Relaxed surfaces of AgGa5Se8 (P-42m)

Miller indices refer to the conventional cell with roughly a = 5.5 Å, c = 11.2 Å. A slab's termination, or an adsorbate's site, needn't be the most stable one. Unless it was free, the lattice is the bulk crystal's, which may come from another functional.

A (101) slab (3 Ag, 15 Ga and 24 Se atoms), relaxed in r2SCAN+rVV10:
42
Lattice="5.4481 0 0 0 12.7576 0 0 0 28.2612" pbc="T T F"
Se 3.47 7.396 6.887
Se 1.33 1.281 7.299
Se 4.165 3.722 8.415
Ga 2.891 5.853 8.397
Se 1.493 10.158 8.482
Ga 0.454 12.249 8.491
Ag 5.179 7.921 8.712
Ga 2.709 1.913 9.116
Se 4.095 0.023 9.971
Se 1.273 6.237 10.055
Ga 5.438 4.276 10.47
Ga 2.765 10.719 10.452
Se 1.3 2.293 11.077
Se 4.123 8.908 11.072
Se 3.945 5.009 12.172
Se 1.32 11.626 12.257
Ga 2.728 3.116 12.913
Ga 0.031 9.604 12.893
Se 4.225 1.192 13.377
Se 1.523 7.823 13.401
Ag 0.066 5.778 14.131
Ga 2.779 12.157 14.131
Se 1.523 3.732 14.861
Se 4.225 10.364 14.884
Ga 2.728 8.439 15.348
Ga 0.031 1.951 15.368
Se 1.32 12.687 16.004
Se 3.945 6.547 16.089
Se 4.123 2.647 17.189
Se 1.3 9.263 17.184
Ga 2.765 0.836 17.81
Ga 5.438 7.279 17.791
Se 1.273 5.319 18.206
Se 4.095 11.533 18.29
Ga 2.709 9.643 19.145
Ag 5.179 3.635 19.549
Se 1.493 1.397 19.779
Se 4.165 7.834 19.846
Ga 0.454 12.065 19.77
Ga 2.891 5.703 19.864
Se 1.33 10.275 20.962
Se 3.47 4.159 21.374

A (113) slab (4 Ag, 20 Ga and 32 Se atoms), relaxed in r2SCAN+rVV10 with the first 21 atoms held:
56
Lattice="7.7048 0 0 3.8524 16.3292 0 0 0 25.2861" pbc="T T F"
Se 7.705 15.513 10.918
Se 3.852 15.316 11.115
Ga 1.926 4.704 11.192
Ga 5.779 4.704 11.192
Se 2.065 2.248 11.458
Se 5.64 2.248 11.458
Ag 7.705 8.149 11.918
Se 3.852 5.804 12.057
Se 7.705 5.567 12.294
Ga 5.779 11.595 12.643
Ga 9.631 11.595 12.643
Se 5.611 9.25 13.02
Se 9.799 9.25 13.02
Ga 7.705 14.951 13.278
Se 3.852 12.786 13.64
Se 7.705 12.59 13.836
Ga 1.926 1.977 13.914
Ga 5.779 1.977 13.914
Se 5.64 15.85 14.18
Se 9.77 15.85 14.18
Ag 3.852 5.423 14.639
Se 5.569 14.326 7.639
Se 9.462 15.02 7.578
Se 4.506 0.834 7.655
Ga 2.21 0.241 7.828
Ga 3.623 3.49 7.918
Se 0.518 1.864 8.165
Se 3.793 8.607 8.51
Se 5.786 4.991 8.757
Se 1.643 5.081 8.797
Ga 5.714 7.31 9.029
Ga 1.845 7.385 9.089
Se 7.603 8.753 9.212
Ag 3.842 10.853 9.755
Ga 9.629 14.403 9.865
Ga 5.77 14.233 9.99
Se 6.058 11.888 10.312
Se 9.396 12.032 10.263
Ga 7.735 1.34 10.457
Se 7.706 3.219 14.725
Se 3.857 2.85 15.04
Ga 5.62 9.073 15.38
Ga 9.748 9.085 15.386
Se 2.158 6.738 16.144
Ga 3.849 12.472 16.109
Se 5.491 6.742 16.195
Ga 7.681 7.276 16.434
Se 7.685 9.696 16.608
Ag 7.708 1.757 16.673
Se 3.836 10.056 16.652
Ga 5.867 15.348 16.766
Ga 9.535 15.353 16.766
Se 5.968 12.999 16.9
Se 9.439 13.005 16.904
Se 3.847 0.178 17.687
Se 3.849 16.051 17.98

A (211) slab (5 Ag, 25 Ga and 40 Se atoms), relaxed in r2SCAN+rVV10 with the first 26 atoms held:
70
Lattice="12.1824 0 0 -4.873 11.7903 0 0 0 26.1124" pbc="T T F"
Se 11.732 0.123 10.93
Se 3.177 6.295 10.862
Se 9.084 3.446 11.581
Se 0.565 9.056 11.613
Ga -1.218 4.898 11.734
Ga 2.436 10.669 11.761
Se 2.886 0.353 12.018
Se 6.569 6.528 11.968
Ag 4.873 2.014 12.344
Ga 8.528 7.909 12.344
Se 0.662 3.631 12.462
Se 4.308 9.254 12.548
Ga 2.436 5.15 12.926
Ga 6.091 10.92 12.953
Se -1.696 6.798 13.246
Se 6.859 0.626 13.313
Se 4.211 3.949 13.965
Se 7.875 9.56 13.997
Ga 6.091 5.401 14.118
Ga -2.436 11.172 14.145
Se 10.196 0.856 14.402
Se 1.696 7.032 14.352
Ag 0 2.518 14.727
Ga 3.655 8.413 14.727
Se 7.972 4.135 14.846
Se -0.565 9.757 14.931
Se 4.135 5.571 7.167
Se 10.686 2.556 7.287
Se -3.354 10.841 7.456
Se 1.75 8.399 7.848
Ga 5.967 6.656 8.006
Se 5.741 9.096 8.148
Se -0.984 10.563 8.177
Ag 3.082 1.135 8.286
Se 8.054 5.821 8.434
Ga -0.064 3.742 8.509
Ga 3.484 9.661 8.71
Ga 3.825 4.518 9.271
Se 1.999 3.015 9.385
Ga 7.577 10.251 9.423
Se -0.71 5.915 9.514
Ag 10.008 1.858 9.677
Se 3.007 11.717 9.684
Ga 1.22 7.36 9.918
Se 5.618 3.134 10.031
Se -2.981 8.621 10.216
Ga 7.388 4.695 10.44
Ga -1.263 10.346 10.611
Ga 9.719 5.724 15.329
Ga 1.289 11.292 15.279
Se 2.1 1.164 15.707
Se 5.587 7.277 15.681
Se -0.718 4.509 16.405
Se 3.043 9.971 16.405
Ga 4.739 11.765 16.511
Ga 1.124 6.079 16.607
Se 8.912 7.523 16.7
Se 5.848 1.139 17.056
Ga -1.302 8.824 17.117
Ag 7.277 3.966 17.288
Ga -3.671 11.519 17.34
Ga 4.829 5.828 17.504
Se 2.802 4.761 17.669
Se 8.103 1.388 17.884
Se 0.559 7.839 18.146
Se 6.382 11.018 18.065
Se -2.049 10.48 18.718
Ga 9.092 6.083 19.009
Ga 0.753 10.906 19.014
Se 6.408 5.437 19.146

A (212) slab (5 Ag, 25 Ga and 40 Se atoms), relaxed in r2SCAN+rVV10 with the first 28 atoms held:
70
Lattice="12.1824 0 0 2.4365 12.5228 0 0 0 24.7931" pbc="T T F"
Se 12.845 5.403 10.481
Ga 2.436 6.982 10.648
Se 10.487 8.661 10.648
Ga 7.309 0.603 10.698
Se 2.886 2.099 10.669
Ag 4.873 3.792 10.673
Se 7.875 11.515 10.86
Se 13.878 9.101 11.689
Se 11.617 11.887 11.739
Ga 10.964 1.077 11.82
Ga 6.091 7.456 11.77
Ga 3.655 10.528 11.795
Se 6.859 2.615 11.889
Se 4.211 6.001 11.896
Se 7.972 6.351 12.725
Ga 2.436 1.551 12.942
Se 10.196 3.048 12.914
Ag 12.182 4.74 12.917
Ga 9.746 7.93 12.892
Se 5.614 9.609 12.892
Se 3.002 12.463 13.104
Se 9.005 10.049 13.933
Se 4.308 0.312 13.984
Ga 13.401 8.404 14.015
Ga 10.964 11.476 14.039
Ga 6.091 2.025 14.064
Se 1.987 3.563 14.133
Se 11.52 6.949 14.141
Se 1.784 4.21 6.499
Se 11.419 7.11 7.125
Se 8.913 9.963 7.229
Se 3.152 0.956 7.405
Ga 3.27 5.372 7.578
Ga 13.099 8.527 7.729
Ga 10.74 11.271 7.796
Se 13.028 10.864 7.891
Se 5.492 4.465 8.045
Se 7.451 0.923 8.303
Se 3.118 7.729 8.379
Ag 9.218 2.678 8.57
Ga 1.328 0.993 8.945
Ga 7.097 5.923 8.874
Ga 11.032 6.572 9.394
Se 6.489 8.172 9.423
Ga 3.799 0.048 9.49
Se 9.145 5.032 9.501
Ga 8.526 9.541 9.509
Se 4.22 11.09 9.535
Se 11.479 1.909 9.602
Se 3.043 7.372 14.987
Ga 9.854 2.352 15.193
Ga 4.778 9.046 15.208
Se 7.855 0.867 15.343
Se 5.809 4.037 15.251
Ag 7.937 5.852 15.338
Se 12.594 10.294 15.372
Ga 10.606 8.882 15.664
Se 11.434 0.931 16.156
Ga 0.846 2.626 16.181
Se 4.021 10.979 16.24
Ga 5.912 12.386 16.317
Ga 3.67 4.076 16.43
Se 6.374 7.749 16.437
Se 9.587 4.298 16.61
Ag 1.887 5.84 16.687
Ga 7.841 9.391 17.163
Se 11.985 4.533 17.304
Se 2.818 1.909 17.444
Se 7.828 11.639 17.53
Se 9.87 8.296 17.752
